Relaxed structures from a DFT study of the aqueous equilibrium [TeCl2(OH)2(H2O)] + Cl⁻ + H⁺ ⇌ [TeCl3(OH)(H2O)] + H2O

They can include metastable forms and fragments. Learned potentials proposed many of the starting structures.

A dissolved species (3 Cl, 3 H, 2 O and 1 Te atoms, singlet), relaxed in B3LYP-D4 in a continuum of water:
9
pbc="F F F"
Te -0.071 -0.908 0.084
Cl 2.008 -0.514 -1.35
Cl -1.993 -0.939 1.699
Cl 1.083 -2.649 1.337
O 0.608 0.512 1.248
O -1.169 1.032 -0.997
H 1.477 0.818 0.919
H -0.584 1.811 -1.008
H -1.359 0.837 -1.932

A dissolved species (3 Cl, 5 H, 3 O and 1 Te atoms, singlet), relaxed in B3LYP-D4 in a continuum of water:
12
pbc="F F F"
Te 0.108 0.049 -0.467
Cl 0.871 -2.343 -0.723
Cl 1.74 0.805 -2.109
Cl -0.966 2.387 -0.408
O -1.201 -0.412 -1.871
O 2.233 0.614 1.208
O -1.738 -0.838 1.035
H -2.597 -0.719 0.595
H -1.731 0.376 -2.098
H 2.019 0.209 2.064
H 3.051 0.173 0.928
H -1.789 -0.301 1.845

A dissolved species (3 Cl, 1 H, 1 O and 1 Te atoms, singlet), relaxed in B3LYP-D4 in a continuum of water:
6
pbc="F F F"
Te 0.552 -0.152 0.614
Cl 0.371 2.174 0.16
Cl -1.092 0.078 2.48
Cl 1.917 -0.442 -1.502
O -1.001 -0.734 -0.412
H -0.748 -0.924 -1.339

A dissolved species (3 Cl, 5 H, 3 O and 1 Te atoms, singlet), relaxed in B3LYP-D4 in a continuum of water:
12
pbc="F F F"
Te -0.277 -0.333 0.113
Cl 0.558 -1.925 -1.725
Cl -2.577 -1.051 -0.271
Cl -0.98 1.007 2.137
O 0.043 -1.787 1.406
O 2.149 0.156 0.627
O -1.001 1.797 -1.521
H 0.363 -2.582 0.938
H 2.347 0.01 1.569
H 2.338 1.098 0.47
H -1.078 1.468 -2.431
H -1.884 2.142 -1.312

A dissolved species with 12 outer waters (3 Cl, 27 H, 14 O and 1 Te atoms, singlet), relaxed in B3LYP-D4 in a continuum of water:
45
pbc="F F F"
Te 0.428 -3.325 -0.222
Cl 2.042 -2.473 -2.075
Cl -1.059 -3.989 1.701
Cl 1.921 -5.296 0.174
O 1.429 -2.32 1.103
O -0.783 -1.402 -0.398
H 2.092 -1.649 0.722
H -0.207 -0.569 -0.315
H -1.259 -1.338 -1.297
O -2.699 1.435 -1.792
H -3.47 1.998 -2.035
H -2.803 1.193 -0.839
O -2.829 0.437 0.782
H -2.415 -0.403 0.514
H -2.124 0.859 1.333
O 4.414 0.421 2.468
H 3.704 0.493 3.159
H 5.043 -0.228 2.818
O 0.37 -0.954 3.278
H -0.088 -1.56 3.879
H 0.672 -1.503 2.519
O -2.013 -1.091 -2.672
H -1.241 -0.896 -3.256
H -2.39 -0.2 -2.475
O 0.676 0.757 -0.179
H 1.614 0.467 -0.117
H 0.557 1.268 -1.015
O 3.079 -0.46 0.329
H 3.631 -0.145 1.101
H 3.695 -0.706 -0.378
O -0.638 1.415 2.156
H -0.383 0.612 2.66
H -0.104 1.33 1.334
O 2.399 0.602 4.287
H 2.038 1.502 4.299
H 1.661 0.037 3.952
O 0.324 -0.338 -3.959
H 0.275 0.532 -3.498
H 0.921 -0.879 -3.411
O -0.134 1.964 -2.481
H 0.024 2.888 -2.727
H -1.099 1.892 -2.258
O -4.803 3.036 -2.602
H -4.793 3.913 -2.186
H -5.676 2.674 -2.382

A dissolved species with 12 outer waters (3 Cl, 29 H, 15 O and 1 Te atoms, singlet), relaxed in B3LYP-D4 in a continuum of water:
48
pbc="F F F"
Te -1.656 -1.291 -0.973
Cl -0.798 -1.892 -3.241
Cl -3.93 -2.05 -1.55
Cl -2.556 -0.629 1.517
O -1.324 -3.085 -0.286
O 0.636 -0.894 -0.479
O -2.425 1.091 -2.195
H -0.348 -3.38 -0.219
H 0.728 -0.82 0.521
H 0.984 -0.015 -0.839
H -3.115 1.017 -2.872
H -2.849 1.534 -1.411
O 2.693 -2.416 -1.499
H 2.481 -2.703 -2.401
H 1.92 -1.874 -1.214
O -3.251 2.228 0.119
H -3.198 1.432 0.681
H -2.399 2.702 0.296
O 0.926 -3.274 2.737
H 1.338 -3.679 3.515
H -0.031 -3.535 2.76
O -0.782 3.399 0.394
H -0.567 3.318 -0.568
H -0.818 4.364 0.59
O 4.142 -0.032 -1.85
H 3.764 -0.931 -1.713
H 4.851 0.047 -1.194
O -0.234 2.838 -2.261
H -0.975 2.204 -2.37
H 0.548 2.282 -2.048
O 1.035 -4.107 0.092
H 1.746 -3.668 -0.418
H 1.187 -3.86 1.032
O 1.475 2.105 1.372
H 1.214 1.241 1.743
H 0.631 2.562 1.139
O -1.712 -3.873 2.388
H -1.717 -3.578 1.451
H -2.271 -3.226 2.844
O 1.823 1.314 -1.226
H 2.714 0.943 -1.441
H 1.87 1.664 -0.3
O 0.652 -0.618 2.153
H 0.841 -1.531 2.485
H -0.315 -0.522 2.246
O -0.94 6.083 1.069
H -0.23 6.627 0.694
H -1.756 6.486 0.732
